Relaxed structures from a DFT study of the fcc Rh(111) / 4 atomic planes of rock-salt TiC(001) / fcc Rh(111) junction

They can include metastable forms and reference structures, such as a clean host or a free molecule. Learned potentials proposed many of the starting structures, and made any amorphous part.

The stack (C40Rh150Ti40), relaxed in r2SCAN under constraints:
230
Lattice="9.6854 0 0 0.2485 9.6806 0 0 0 42" pbc="T T F"
Rh 8.166 0.407 6.5
Rh 1.08 1.053 6.5
Rh 3.68 1.698 6.5
Rh 6.279 2.344 6.5
Rh 8.878 2.989 6.5
Rh 1.792 3.634 6.5
Rh 4.392 4.28 6.5
Rh 6.991 4.925 6.5
Rh 9.59 5.57 6.5
Rh 2.504 6.216 6.5
Rh 5.104 6.861 6.5
Rh 7.703 7.507 6.5
Rh 0.617 8.152 6.5
Rh 3.216 8.797 6.5
Rh 5.816 9.443 6.5
Rh 4.076 0.197 8.695
Rh 6.676 0.842 8.695
Rh 9.275 1.488 8.695
Rh 2.189 2.133 8.695
Rh 4.788 2.778 8.695
Rh 7.387 3.424 8.695
Rh 0.301 4.069 8.695
Rh 2.901 4.714 8.695
Rh 5.5 5.36 8.695
Rh 8.099 6.005 8.695
Rh 1.013 6.651 8.695
Rh 3.613 7.296 8.695
Rh 6.212 7.941 8.695
Rh 8.811 8.587 8.695
Rh 1.725 9.232 8.695
Rh 7.773 1.923 10.831
Rh 0.713 2.573 10.847
Rh 8.495 4.503 10.834
Rh 9.219 7.084 10.835
Rh 7.305 9.018 10.833
Rh 0.249 9.67 10.836
Rh 2.598 0.636 10.894
Rh 5.174 1.278 10.886
Rh 3.298 3.214 10.893
Rh 5.878 3.854 10.876
Rh 1.426 5.152 10.868
Rh 4.005 5.791 10.888
Rh 6.589 6.433 10.851
Rh 2.14 7.734 10.885
Rh 4.716 8.375 10.883
Rh 8.156 0.418 12.947
Rh 8.896 2.985 12.961
Rh 6.973 4.937 13.015
Rh 9.624 5.573 13.008
Rh 7.676 7.527 12.956
Rh 0.661 8.168 13.033
Rh 1.123 1.087 13.057
Rh 3.7 1.706 13.142
Rh 6.294 2.359 13.1
Rh 1.815 3.685 13.107
Rh 4.403 4.282 13.148
Rh 2.523 6.262 13.123
Rh 5.119 6.863 13.142
Rh 3.234 8.813 13.13
Rh 5.839 9.451 13.119
Rh 8.098 6.054 15.028
Rh 8.801 8.604 15.006
Rh 9.266 1.489 15.056
Rh 7.468 3.478 15.205
Rh 0.226 4.084 15.267
Rh 2.828 4.819 15.345
Rh 4.056 0.149 15.351
Rh 6.803 0.874 15.393
Rh 2.134 2.255 15.425
Rh 4.821 2.666 15.422
Rh 0.899 6.702 15.433
Rh 3.53 7.344 15.412
Rh 5.544 5.281 15.456
Rh 6.292 7.93 15.454
Rh 1.65 9.323 15.455
C 8.717 3.896 17.218
C 2.979 5.828 17.312
C 4.003 8.735 17.279
C 0.888 0.004 17.445
C 7.636 0.988 17.383
C 4.794 2.002 17.447
C 1.934 2.886 17.432
C 9.789 6.802 17.397
Ti 9.672 1.983 17.491
Ti 6.721 2.905 17.532
Ti 1.032 4.886 17.523
C 5.828 4.9 17.477
Ti 7.774 5.825 17.494
C 6.859 7.78 17.458
Ti 8.845 8.755 17.496
Ti 5.698 0.019 17.56
Ti 2.838 0.98 17.571
Ti 3.891 3.9 17.558
Ti 4.939 6.807 17.576
Ti 2.036 7.772 17.577
Ti 0.869 0.026 19.625
C 2.84 0.991 19.646
Ti 7.679 0.999 19.621
Ti 4.794 1.963 19.64
C 9.629 1.962 19.599
Ti 1.917 2.929 19.618
C 6.77 2.933 19.631
C 3.878 3.902 19.645
Ti 8.718 3.894 19.634
C 0.994 4.862 19.619
Ti 5.845 4.866 19.633
Ti 2.968 5.836 19.646
C 7.81 5.829 19.606
Ti 9.756 6.797 19.611
C 2.047 7.769 19.648
Ti 6.885 7.772 19.628
C 8.841 8.737 19.604
C 5.709 0.026 19.657
C 4.916 6.807 19.652
Ti 4.003 8.738 19.67
C 8.727 3.898 21.746
Ti 0.995 4.866 21.731
C 0.872 0.022 21.757
Ti 5.718 0.029 21.768
Ti 2.834 0.995 21.783
C 7.666 0.991 21.772
C 4.807 1.962 21.804
Ti 9.641 1.96 21.762
C 1.91 2.933 21.755
Ti 6.757 2.925 21.782
Ti 3.882 3.898 21.778
C 5.843 4.867 21.799
C 2.951 5.835 21.755
Ti 7.8 5.832 21.776
Ti 4.929 6.807 21.792
C 9.768 6.797 21.751
Ti 2.031 7.769 21.759
C 6.874 7.775 21.798
C 4.006 8.742 21.783
Ti 8.839 8.738 21.77
Ti 0.861 0.023 23.844
Ti 1.913 2.942 23.83
Ti 8.736 3.904 23.843
Ti 2.96 5.832 23.827
Ti 9.747 6.797 23.829
Ti 7.715 1.018 23.871
Ti 4.764 1.942 23.912
Ti 5.84 4.852 23.907
C 7.825 5.823 23.945
Ti 6.91 7.781 23.91
Ti 3.965 8.718 23.879
C 8.856 8.703 23.928
C 2.817 1.038 23.966
C 9.642 1.922 23.961
C 6.8 2.936 24.018
C 3.862 3.918 23.955
C 4.894 6.801 24.007
C 0.996 4.868 24.129
C 2.022 7.78 24.075
C 5.719 0.028 24.188
Rh 3.344 4.262 25.944
Rh 8.388 5.657 25.949
Rh 9.134 8.305 25.949
Rh 9.608 1.236 25.984
Rh 2.609 1.65 25.973
Rh 7.628 3.031 26.007
Rh 1.461 6.233 26
Rh 4.094 6.883 25.97
Rh 0.69 3.75 26.051
Rh 2.162 8.761 26.051
Rh 4.766 9.501 26.141
Rh 6.96 0.425 26.191
Rh 5.164 2.413 26.351
Rh 5.878 4.977 26.398
Rh 6.58 7.528 26.374
Rh 2.928 0.218 28.294
Rh 8.135 1.544 28.302
Rh 1.044 2.196 28.261
Rh 3.62 2.817 28.345
Rh 8.838 4.133 28.284
Rh 1.759 4.769 28.275
Rh 9.559 6.72 28.262
Rh 2.469 7.322 28.279
Rh 0.589 9.302 28.254
Rh 5.534 0.917 28.442
Rh 4.332 5.416 28.369
Rh 7.002 6.055 28.447
Rh 5.054 8.011 28.395
Rh 7.704 8.646 28.386
Rh 6.274 3.484 28.456
Rh 8.551 0.049 30.525
Rh 1.446 0.688 30.509
Rh 9.255 2.625 30.517
Rh 2.146 3.267 30.508
Rh 0.276 5.209 30.52
Rh 2.852 5.85 30.517
Rh 0.988 7.792 30.514
Rh 3.566 8.432 30.534
Rh 4.03 1.329 30.555
Rh 6.656 1.979 30.571
Rh 4.743 3.913 30.566
Rh 7.372 4.565 30.57
Rh 5.459 6.499 30.567
Rh 8.089 7.15 30.551
Rh 6.183 9.08 30.568
Rh 7.042 0.479 32.707
Rh 9.641 1.124 32.707
Rh 2.555 1.77 32.707
Rh 5.154 2.415 32.707
Rh 7.754 3.06 32.707
Rh 0.667 3.706 32.707
Rh 3.267 4.351 32.707
Rh 5.866 4.996 32.707
Rh 8.466 5.642 32.707
Rh 1.379 6.287 32.707
Rh 3.979 6.933 32.707
Rh 6.578 7.578 32.707
Rh 9.177 8.223 32.707
Rh 2.091 8.869 32.707
Rh 4.691 9.514 32.707
Rh 2.951 0.268 34.902
Rh 5.551 0.914 34.902
Rh 8.15 1.559 34.902
Rh 1.064 2.204 34.902
Rh 3.663 2.85 34.902
Rh 6.263 3.495 34.902
Rh 8.862 4.14 34.902
Rh 1.776 4.786 34.902
Rh 4.375 5.431 34.902
Rh 6.975 6.077 34.902
Rh 9.574 6.722 34.902
Rh 2.488 7.367 34.902
Rh 5.087 8.013 34.902
Rh 7.687 8.658 34.902
Rh 0.601 9.303 34.902

The stack (C40Rh150Ti40), relaxed in r2SCAN under constraints:
230
Lattice="9.6854 0 0 0.2485 9.6806 0 0 0 42" pbc="T T F"
Rh 8.166 0.407 6.5
Rh 1.08 1.053 6.5
Rh 3.68 1.698 6.5
Rh 6.279 2.344 6.5
Rh 8.878 2.989 6.5
Rh 1.792 3.634 6.5
Rh 4.392 4.28 6.5
Rh 6.991 4.925 6.5
Rh 9.59 5.57 6.5
Rh 2.504 6.216 6.5
Rh 5.104 6.861 6.5
Rh 7.703 7.507 6.5
Rh 0.617 8.152 6.5
Rh 3.216 8.797 6.5
Rh 5.816 9.443 6.5
Rh 4.076 0.197 8.695
Rh 6.676 0.842 8.695
Rh 9.275 1.488 8.695
Rh 2.189 2.133 8.695
Rh 4.788 2.778 8.695
Rh 7.387 3.424 8.695
Rh 0.301 4.069 8.695
Rh 2.901 4.714 8.695
Rh 5.5 5.36 8.695
Rh 8.099 6.005 8.695
Rh 1.013 6.651 8.695
Rh 3.613 7.296 8.695
Rh 6.212 7.941 8.695
Rh 8.811 8.587 8.695
Rh 1.725 9.232 8.695
Rh 7.782 1.924 10.832
Rh 8.506 4.502 10.835
Rh 6.593 6.437 10.832
Rh 9.223 7.088 10.838
Rh 7.31 9.023 10.828
Rh 0.251 9.674 10.848
Rh 2.588 0.635 10.897
Rh 5.168 1.274 10.879
Rh 0.713 2.57 10.867
Rh 3.292 3.21 10.889
Rh 5.878 3.852 10.852
Rh 1.427 5.153 10.884
Rh 4.004 5.793 10.88
Rh 2.136 7.735 10.894
Rh 4.712 8.377 10.882
Rh 7.688 7.526 12.943
Rh 8.178 0.408 12.956
Rh 6.272 2.357 13.027
Rh 8.912 2.985 13.004
Rh 6.966 4.949 12.959
Rh 9.633 5.579 13.036
Rh 1.108 1.098 13.115
Rh 1.812 3.678 13.127
Rh 4.405 4.278 13.131
Rh 2.523 6.243 13.123
Rh 5.128 6.865 13.116
Rh 0.662 8.178 13.058
Rh 3.237 8.806 13.141
Rh 5.835 9.456 13.097
Rh 3.692 1.698 13.15
Rh 7.394 3.48 15.046
Rh 8.086 6.036 15.004
Rh 8.799 8.591 15.035
Rh 9.21 1.493 15.225
Rh 6.769 0.892 15.252
Rh 4.108 0.099 15.386
Rh 2.132 2.259 15.399
Rh 4.837 2.68 15.436
Rh 0.187 4.108 15.413
Rh 2.836 4.794 15.36
Rh 5.567 5.32 15.44
Rh 3.579 7.275 15.365
Rh 6.328 7.954 15.402
Rh 0.927 6.725 15.476
Rh 1.678 9.34 15.463
C 7.962 1.168 17.209
C 3.243 6.008 17.273
C 2.209 3.071 17.413
C 9.041 4.075 17.385
C 6.103 5.056 17.442
C 7.133 7.94 17.386
C 4.279 8.94 17.395
C 1.173 0.157 17.472
Ti 5.96 0.173 17.529
Ti 0.281 2.16 17.527
C 5.066 2.176 17.454
Ti 7.013 3.085 17.493
Ti 8.085 6.004 17.5
C 0.382 6.96 17.464
Ti 9.161 8.925 17.494
Ti 3.122 1.167 17.57
Ti 4.167 4.08 17.563
Ti 1.292 5.042 17.573
Ti 5.196 6.973 17.559
Ti 2.32 7.933 17.586
Ti 1.153 0.202 19.631
C 6.006 0.198 19.622
Ti 7.966 1.165 19.633
C 0.232 2.132 19.624
Ti 5.081 2.133 19.625
Ti 2.205 3.103 19.646
C 7.053 3.099 19.605
C 4.157 4.077 19.646
Ti 9.007 4.066 19.617
Ti 6.121 5.045 19.621
C 8.087 6.01 19.607
Ti 0.36 6.971 19.631
C 5.196 6.974 19.638
Ti 7.169 7.95 19.619
Ti 4.284 8.909 19.647
C 9.121 8.919 19.603
C 3.121 1.167 19.658
C 1.288 5.037 19.653
Ti 3.244 6.004 19.676
C 2.329 7.936 19.67
C 7.958 1.173 21.738
Ti 7.043 3.106 21.731
C 7.167 7.942 21.749
C 1.166 0.191 21.805
Ti 6.003 0.201 21.761
Ti 3.118 1.16 21.787
Ti 0.242 2.138 21.777
C 5.091 2.136 21.768
C 2.2 3.099 21.8
Ti 4.166 4.064 21.785
C 8.999 4.073 21.753
Ti 1.28 5.044 21.789
C 6.131 5.033 21.76
C 3.234 6.01 21.802
Ti 8.083 6.007 21.759
C 0.369 6.978 21.784
Ti 5.206 6.976 21.78
Ti 2.32 7.945 21.774
C 4.281 8.911 21.783
Ti 9.134 8.908 21.777
Ti 7.966 1.177 23.823
Ti 5.093 2.137 23.848
Ti 8.998 4.068 23.833
Ti 6.119 5.031 23.842
Ti 7.164 7.943 23.837
Ti 1.125 0.183 23.914
C 0.22 2.151 23.944
Ti 2.203 3.102 23.906
Ti 3.275 6.023 23.913
Ti 0.322 6.95 23.88
C 5.221 6.935 23.949
Ti 4.327 8.936 23.877
C 9.113 8.954 23.938
C 6.007 0.166 24
C 3.156 1.171 24.022
C 4.185 4.055 23.963
C 1.248 5.036 24.019
C 8.078 6.035 24.004
C 7.044 3.102 24.135
C 2.326 7.942 24.199
Rh 9.366 2.407 25.931
Rh 8.866 9.473 25.948
Rh 3.965 1.178 26.006
Rh 6.715 1.865 26.046
Rh 4.726 3.81 25.965
Rh 7.462 4.344 26.041
Rh 0.422 5.025 25.99
Rh 5.459 6.452 25.967
Rh 8.165 6.878 26.015
Rh 6.186 9.04 26.012
Rh 1.086 7.64 26.174
Rh 3.528 8.242 26.161
Rh 1.494 0.545 26.369
Rh 2.208 3.101 26.403
Rh 2.902 5.656 26.364
Rh 7.058 0.329 28.265
Rh 9.633 0.956 28.348
Rh 5.167 2.269 28.29
Rh 7.773 2.894 28.283
Rh 5.889 4.857 28.274
Rh 8.483 5.457 28.279
Rh 6.603 7.437 28.256
Rh 9.187 8.036 28.292
Rh 4.709 9.36 28.307
Rh 0.662 3.555 28.371
Rh 3.329 4.187 28.448
Rh 1.383 6.149 28.401
Rh 4.025 6.779 28.38
Rh 2.116 8.728 28.449
Rh 2.606 1.611 28.463
Rh 5.583 0.758 30.523
Rh 8.159 1.4 30.511
Rh 6.291 3.342 30.525
Rh 8.867 3.982 30.521
Rh 7.003 5.925 30.517
Rh 9.581 6.565 30.538
Rh 5.127 7.861 30.527
Rh 7.707 8.5 30.509
Rh 2.985 0.112 30.577
Rh 1.071 2.047 30.568
Rh 3.701 2.698 30.573
Rh 1.788 4.633 30.571
Rh 4.417 5.283 30.554
Rh 2.512 7.212 30.573
Rh 0.607 9.142 30.558
Rh 1.483 0.548 32.71
Rh 4.083 1.194 32.71
Rh 6.682 1.839 32.71
Rh 9.281 2.485 32.71
Rh 2.195 3.13 32.71
Rh 4.795 3.775 32.71
Rh 7.394 4.421 32.71
Rh 0.308 5.066 32.71
Rh 2.907 5.711 32.71
Rh 5.506 6.357 32.71
Rh 8.106 7.002 32.71
Rh 1.02 7.648 32.71
Rh 3.619 8.293 32.71
Rh 6.218 8.938 32.71
Rh 8.818 9.584 32.71
Rh 7.078 0.338 34.905
Rh 9.678 0.983 34.905
Rh 2.592 1.629 34.905
Rh 5.191 2.274 34.905
Rh 7.79 2.919 34.905
Rh 0.704 3.565 34.905
Rh 3.304 4.21 34.905
Rh 5.903 4.855 34.905
Rh 8.502 5.501 34.905
Rh 1.416 6.146 34.905
Rh 4.016 6.792 34.905
Rh 6.615 7.437 34.905
Rh 9.214 8.082 34.905
Rh 2.128 8.728 34.905
Rh 4.728 9.373 34.905

The stack (C40Rh150Ti40), relaxed in r2SCAN under constraints:
230
Lattice="9.6854 0 0 0.2485 9.6806 0 0 0 42" pbc="T T F"
Rh 8.166 0.407 6.5
Rh 1.08 1.053 6.5
Rh 3.68 1.698 6.5
Rh 6.279 2.344 6.5
Rh 8.878 2.989 6.5
Rh 1.792 3.634 6.5
Rh 4.392 4.28 6.5
Rh 6.991 4.925 6.5
Rh 9.59 5.57 6.5
Rh 2.504 6.216 6.5
Rh 5.104 6.861 6.5
Rh 7.703 7.507 6.5
Rh 0.617 8.152 6.5
Rh 3.216 8.797 6.5
Rh 5.816 9.443 6.5
Rh 4.076 0.197 8.695
Rh 6.676 0.842 8.695
Rh 9.275 1.488 8.695
Rh 2.189 2.133 8.695
Rh 4.788 2.778 8.695
Rh 7.387 3.424 8.695
Rh 0.301 4.069 8.695
Rh 2.901 4.714 8.695
Rh 5.5 5.36 8.695
Rh 8.099 6.005 8.695
Rh 1.013 6.651 8.695
Rh 3.613 7.296 8.695
Rh 6.212 7.941 8.695
Rh 8.811 8.587 8.695
Rh 1.725 9.232 8.695
Rh 5.183 1.278 10.833
Rh 5.908 3.857 10.834
Rh 3.994 5.791 10.832
Rh 6.624 6.443 10.836
Rh 4.71 8.378 10.83
Rh 7.337 9.028 10.846
Rh 2.568 0.628 10.879
Rh 7.8 1.925 10.866
Rh 0.694 2.565 10.889
Rh 3.278 3.207 10.851
Rh 8.514 4.507 10.883
Rh 1.406 5.148 10.881
Rh 9.222 7.09 10.893
Rh 2.112 7.732 10.884
Rh 9.922 9.669 10.894
Rh 5.091 6.876 12.945
Rh 3.666 1.711 13.023
Rh 6.313 2.344 13.005
Rh 4.365 4.302 12.958
Rh 7.035 4.939 13.032
Rh 5.83 9.441 12.959
Rh 8.192 0.459 13.108
Rh 8.898 3.036 13.123
Rh 1.808 3.636 13.138
Rh 9.609 5.592 13.122
Rh 2.529 6.224 13.119
Rh 7.748 7.539 13.054
Rh 0.638 8.162 13.141
Rh 3.234 8.812 13.102
Rh 1.093 1.055 13.151
Rh 4.79 2.831 15.035
Rh 5.489 5.383 15.004
Rh 6.203 7.944 15.044
Rh 4.165 0.252 15.232
Rh 6.607 0.854 15.245
Rh 9.208 1.604 15.364
Rh 7.274 3.471 15.423
Rh 0.224 4.136 15.382
Rh 0.987 6.615 15.353
Rh 3.736 7.321 15.402
Rh 8.759 8.704 15.433
Rh 1.756 9.126 15.411
Rh 2.233 2.048 15.453
Rh 2.975 4.694 15.456
Rh 8.019 6.092 15.458
C 5.372 0.617 17.201
C 0.661 5.456 17.264
C 9.316 2.535 17.357
C 6.449 3.524 17.386
C 7.48 6.408 17.444
C 4.542 7.389 17.391
C 1.7 8.4 17.433
C 8.525 9.286 17.441
C 2.484 1.624 17.473
Ti 7.379 1.609 17.522
Ti 4.429 2.543 17.493
C 3.517 4.504 17.46
Ti 5.499 5.469 17.498
Ti 6.576 8.381 17.49
Ti 3.625 9.306 17.532
Ti 0.544 0.619 17.562
Ti 1.59 3.528 17.571
Ti 8.386 4.492 17.571
Ti 2.608 6.422 17.561
Ti 9.427 7.382 17.573
C 0.536 0.62 19.649
Ti 5.373 0.616 19.634
Ti 2.502 1.586 19.631
C 7.334 1.581 19.619
C 4.467 2.549 19.602
Ti 9.309 2.556 19.641
Ti 6.414 3.517 19.609
Ti 3.541 4.491 19.626
C 8.391 4.491 19.643
C 5.499 5.454 19.604
Ti 7.461 6.423 19.623
Ti 4.585 7.4 19.62
C 9.431 7.39 19.646
Ti 1.7 8.364 19.64
C 6.534 8.364 19.599
C 3.674 9.333 19.63
Ti 8.507 9.328 19.618
C 1.572 3.527 19.653
Ti 0.66 5.457 19.671
C 2.615 6.427 19.657
C 5.385 0.616 21.736
Ti 7.339 1.584 21.728
C 6.425 3.516 21.743
Ti 0.536 0.62 21.778
C 2.496 1.589 21.796
Ti 4.455 2.554 21.773
C 9.293 2.552 21.763
Ti 1.584 3.526 21.79
C 3.531 4.495 21.796
Ti 8.376 4.488 21.764
C 0.668 5.463 21.78
Ti 5.497 5.459 21.77
Ti 2.625 6.429 21.764
C 7.462 6.426 21.751
C 4.574 7.391 21.768
Ti 9.427 7.398 21.781
C 1.713 8.362 21.802
Ti 6.548 8.359 21.757
Ti 3.661 9.325 21.781
C 8.501 9.334 21.759
Ti 5.386 0.619 23.824
Ti 9.29 2.551 23.845
Ti 6.416 3.513 23.819
Ti 7.465 6.429 23.836
Ti 8.511 9.34 23.838
Ti 2.5 1.582 23.903
C 4.478 2.536 23.928
Ti 3.572 4.505 23.909
Ti 0.619 5.434 23.877
C 5.515 5.417 23.931
Ti 4.623 7.418 23.867
Ti 1.674 8.346 23.91
C 0.514 0.633 23.966
C 1.543 3.518 24.024
C 8.373 4.523 24.006
C 9.409 7.436 23.952
C 6.549 8.332 23.992
C 3.7 9.334 23.997
C 7.336 1.586 24.141
C 2.622 6.428 24.196
Rh 4.995 2.295 25.918
Rh 5.744 4.912 25.942
Rh 6.904 0.361 26.035
Rh 9.635 0.892 25.964
Rh 7.651 2.839 26.047
Rh 0.709 3.525 26.003
Rh 8.426 5.344 26.014
Rh 6.447 7.508 26.006
Rh 9.152 7.932 25.968
Rh 4.498 9.36 25.973
Rh 1.394 6.141 26.165
Rh 3.833 6.747 26.16
Rh 2.464 1.605 26.396
Rh 3.179 4.16 26.36
Rh 2.017 8.729 26.363
Rh 6.587 1.81 28.279
Rh 9.194 2.436 28.289
Rh 4.727 3.748 28.34
Rh 7.302 4.374 28.261
Rh 0.215 5.026 28.307
Rh 5.422 6.348 28.284
Rh 8.005 6.948 28.253
Rh 6.125 8.928 28.272
Rh 8.72 9.527 28.272
Rh 1.346 0.519 28.444
Rh 4.013 1.148 28.361
Rh 2.81 5.659 28.443
Rh 0.898 7.606 28.381
Rh 3.542 8.236 28.392
Rh 2.069 3.096 28.458
Rh 5.493 0.722 30.515
Rh 8.07 1.362 30.522
Rh 6.202 3.305 30.506
Rh 8.777 3.947 30.519
Rh 6.901 5.885 30.505
Rh 9.482 6.524 30.525
Rh 5.028 7.821 30.532
Rh 7.605 8.46 30.512
Rh 2.887 0.072 30.565
Rh 0.974 2.007 30.57
Rh 3.604 2.658 30.563
Rh 1.691 4.594 30.573
Rh 4.317 5.243 30.552
Rh 2.412 7.174 30.569
Rh 0.507 9.103 30.551
Rh 6.967 0.284 32.706
Rh 9.566 0.929 32.706
Rh 2.48 1.575 32.706
Rh 5.079 2.22 32.706
Rh 7.679 2.866 32.706
Rh 0.593 3.511 32.706
Rh 3.192 4.156 32.706
Rh 5.791 4.802 32.706
Rh 8.391 5.447 32.706
Rh 1.305 6.092 32.706
Rh 3.904 6.738 32.706
Rh 6.503 7.383 32.706
Rh 9.103 8.029 32.706
Rh 2.017 8.674 32.706
Rh 4.616 9.319 32.706
Rh 1.372 0.495 34.901
Rh 3.971 1.14 34.901
Rh 6.57 1.785 34.901
Rh 9.17 2.431 34.901
Rh 2.084 3.076 34.901
Rh 4.683 3.722 34.901
Rh 7.282 4.367 34.901
Rh 0.196 5.012 34.901
Rh 2.795 5.658 34.901
Rh 5.395 6.303 34.901
Rh 7.994 6.948 34.901
Rh 0.908 7.594 34.901
Rh 3.507 8.239 34.901
Rh 6.107 8.885 34.901
Rh 8.706 9.53 34.901

The stack (C40Rh149Ti40), relaxed in r2SCAN under constraints:
229
Lattice="9.6854 0 0 0.2485 9.6806 0 0 0 42" pbc="T T F"
Rh 8.166 0.407 6.5
Rh 1.08 1.053 6.5
Rh 3.68 1.698 6.5
Rh 6.279 2.344 6.5
Rh 8.878 2.989 6.5
Rh 1.792 3.634 6.5
Rh 4.392 4.28 6.5
Rh 6.991 4.925 6.5
Rh 9.59 5.57 6.5
Rh 2.504 6.216 6.5
Rh 5.104 6.861 6.5
Rh 7.703 7.507 6.5
Rh 0.617 8.152 6.5
Rh 3.216 8.797 6.5
Rh 5.816 9.443 6.5
Rh 4.076 0.197 8.695
Rh 6.676 0.842 8.695
Rh 9.275 1.488 8.695
Rh 2.189 2.133 8.695
Rh 4.788 2.778 8.695
Rh 7.387 3.424 8.695
Rh 0.301 4.069 8.695
Rh 2.901 4.714 8.695
Rh 5.5 5.36 8.695
Rh 8.099 6.005 8.695
Rh 1.013 6.651 8.695
Rh 3.613 7.296 8.695
Rh 6.212 7.941 8.695
Rh 8.811 8.587 8.695
Rh 1.725 9.232 8.695
Rh 7.782 1.923 10.833
Rh 8.506 4.502 10.835
Rh 6.593 6.437 10.833
Rh 9.223 7.088 10.837
Rh 7.309 9.023 10.829
Rh 0.25 9.674 10.847
Rh 2.588 0.635 10.897
Rh 5.168 1.274 10.881
Rh 0.714 2.57 10.866
Rh 3.292 3.21 10.89
Rh 5.878 3.852 10.853
Rh 1.428 5.152 10.883
Rh 4.004 5.793 10.88
Rh 2.137 7.736 10.893
Rh 4.712 8.378 10.883
Rh 7.688 7.524 12.943
Rh 8.178 0.407 12.957
Rh 6.27 2.356 13.03
Rh 8.911 2.986 13.003
Rh 6.965 4.948 12.961
Rh 9.633 5.58 13.032
Rh 1.108 1.101 13.112
Rh 1.812 3.68 13.126
Rh 4.406 4.279 13.134
Rh 2.523 6.242 13.121
Rh 5.128 6.867 13.119
Rh 0.662 8.181 13.054
Rh 3.237 8.807 13.141
Rh 5.834 9.456 13.101
Rh 3.692 1.7 13.153
Rh 7.394 3.479 15.045
Rh 8.087 6.035 15.002
Rh 8.8 8.589 15.035
Rh 9.209 1.493 15.227
Rh 6.768 0.892 15.253
Rh 4.106 0.097 15.398
Rh 2.129 2.258 15.393
Rh 4.834 2.684 15.448
Rh 0.188 4.111 15.408
Rh 2.833 4.793 15.365
Rh 3.58 7.272 15.361
Rh 6.329 7.958 15.408
Rh 1.676 9.343 15.448
Rh 5.568 5.326 15.45
Rh 0.929 6.729 15.464
C 7.951 1.197 17.208
C 3.239 6.038 17.269
C 2.205 3.101 17.397
C 9.029 4.105 17.375
C 0.375 6.99 17.448
C 7.12 7.97 17.394
C 4.275 8.972 17.416
C 1.169 0.186 17.456
Ti 5.952 0.203 17.535
Ti 0.274 2.189 17.526
C 5.06 2.204 17.467
Ti 7.004 3.117 17.494
C 6.095 5.086 17.452
Ti 8.073 6.039 17.498
Ti 9.154 8.96 17.491
Ti 3.119 1.194 17.575
Ti 4.163 4.109 17.568
Ti 1.285 5.073 17.566
Ti 5.188 7.006 17.567
Ti 2.318 7.965 17.582
Ti 1.153 0.229 19.628
C 5.998 0.23 19.631
Ti 7.952 1.197 19.634
C 0.227 2.163 19.617
Ti 5.079 2.159 19.631
Ti 2.199 3.132 19.641
C 7.044 3.125 19.599
Ti 8.995 4.094 19.613
C 1.284 5.069 19.638
Ti 6.116 5.073 19.626
C 8.076 6.035 19.603
Ti 0.357 7.001 19.619
Ti 7.156 7.979 19.621
C 9.113 8.946 19.604
C 3.115 1.193 19.664
C 4.152 4.106 19.658
Ti 3.238 6.04 19.675
C 5.191 7.009 19.654
C 2.327 7.968 19.655
Ti 4.279 8.94 19.67
C 7.957 1.189 21.739
C 8.998 4.101 21.735
C 0.351 7.013 21.749
Ti 9.121 8.939 21.733
C 1.149 0.227 21.767
Ti 5.985 0.22 21.791
Ti 3.12 1.196 21.794
Ti 0.231 2.161 21.756
C 5.066 2.168 21.795
C 2.201 3.126 21.779
Ti 7.035 3.135 21.764
Ti 4.16 4.096 21.767
Ti 1.272 5.067 21.769
C 6.111 5.07 21.772
C 3.247 6.034 21.796
Ti 8.077 6.04 21.751
Ti 5.196 7.006 21.8
Ti 2.326 7.984 21.797
C 7.161 7.972 21.761
C 4.282 8.945 21.852
Ti 1.146 0.222 23.839
Ti 7.944 1.186 23.826
Ti 8.994 4.101 23.813
Ti 0.361 7.014 23.814
Ti 7.162 7.975 23.844
Ti 5.114 2.188 23.883
Ti 2.152 3.103 23.864
C 7.052 3.093 23.921
C 1.258 5.108 23.932
Ti 6.157 5.095 23.86
Ti 3.201 6.007 23.891
C 6.007 0.205 23.968
C 0.221 2.19 23.988
C 8.085 6.01 23.983
C 5.22 7.011 24.05
C 2.31 7.991 23.973
Ti 4.28 8.942 24.019
C 3.108 1.19 24.081
C 9.121 8.941 24.113
C 4.162 4.098 24.155
Rh 7.253 2.596 25.935
Rh 0.994 5.637 25.933
Rh 9.27 0.487 26.001
Rh 2.192 1.175 26.021
Rh 0.268 3.035 25.98
Rh 8.005 5.176 25.978
Rh 6.036 7.014 26.011
Rh 8.774 7.69 26.004
Rh 1.784 8.248 25.952
Rh 6.739 9.625 25.961
Rh 2.879 3.811 26.138
Rh 5.317 4.372 26.102
Rh 4.651 1.752 26.274
Rh 3.576 6.416 26.305
Rh 7.689 0.992 28.212
Rh 0.605 1.597 28.228
Rh 8.401 3.575 28.205
Rh 1.31 4.182 28.243
Rh 6.511 5.505 28.248
Rh 9.116 6.158 28.211
Rh 7.212 8.094 28.233
Rh 9.835 8.72 28.224
Rh 2.764 9.373 28.247
Rh 5.109 0.301 28.308
Rh 3.192 2.286 28.338
Rh 5.814 2.906 28.287
Rh 2.021 6.792 28.28
Rh 4.657 7.489 28.33
Rh 3.925 4.888 28.376
Rh 1.004 0.125 30.442
Rh 8.806 2.069 30.446
Rh 9.514 4.646 30.44
Rh 0.537 7.227 30.444
Rh 3.604 0.771 30.483
Rh 6.217 1.42 30.465
Rh 1.705 2.707 30.471
Rh 4.321 3.352 30.494
Rh 6.93 4 30.451
Rh 2.421 5.29 30.484
Rh 5.041 5.944 30.494
Rh 7.639 6.583 30.453
Rh 3.14 7.879 30.477
Rh 5.755 8.525 30.485
Rh 8.348 9.167 30.453
Rh 9.203 0.565 32.632
Rh 2.117 1.211 32.632
Rh 4.716 1.856 32.632
Rh 7.316 2.501 32.632
Rh 0.23 3.147 32.632
Rh 2.829 3.792 32.632
Rh 5.428 4.438 32.632
Rh 8.028 5.083 32.632
Rh 0.942 5.728 32.632
Rh 3.541 6.374 32.632
Rh 6.14 7.019 32.632
Rh 8.74 7.664 32.632
Rh 1.654 8.31 32.632
Rh 4.253 8.955 32.632
Rh 6.852 9.601 32.632
Rh 5.113 0.355 34.827
Rh 7.712 1 34.827
Rh 0.626 1.646 34.827
Rh 3.226 2.291 34.827
Rh 5.825 2.936 34.827
Rh 8.424 3.582 34.827
Rh 1.338 4.227 34.827
Rh 3.938 4.872 34.827
Rh 6.537 5.518 34.827
Rh 9.136 6.163 34.827
Rh 2.05 6.809 34.827
Rh 4.649 7.454 34.827
Rh 7.249 8.099 34.827
Rh 9.848 8.745 34.827
Rh 2.762 9.39 34.827
